Relaxed crystal structures

HgTe (P63mc), relaxed in HSE06+D3:
{"group": "P6_3mc", "cell": {"a": 4.543, "c": 7.491}, "sites": [["Hg", "2b", "1/3", "2/3", 0], ["Te", "2b", "1/3", "2/3", 0.3728]]}
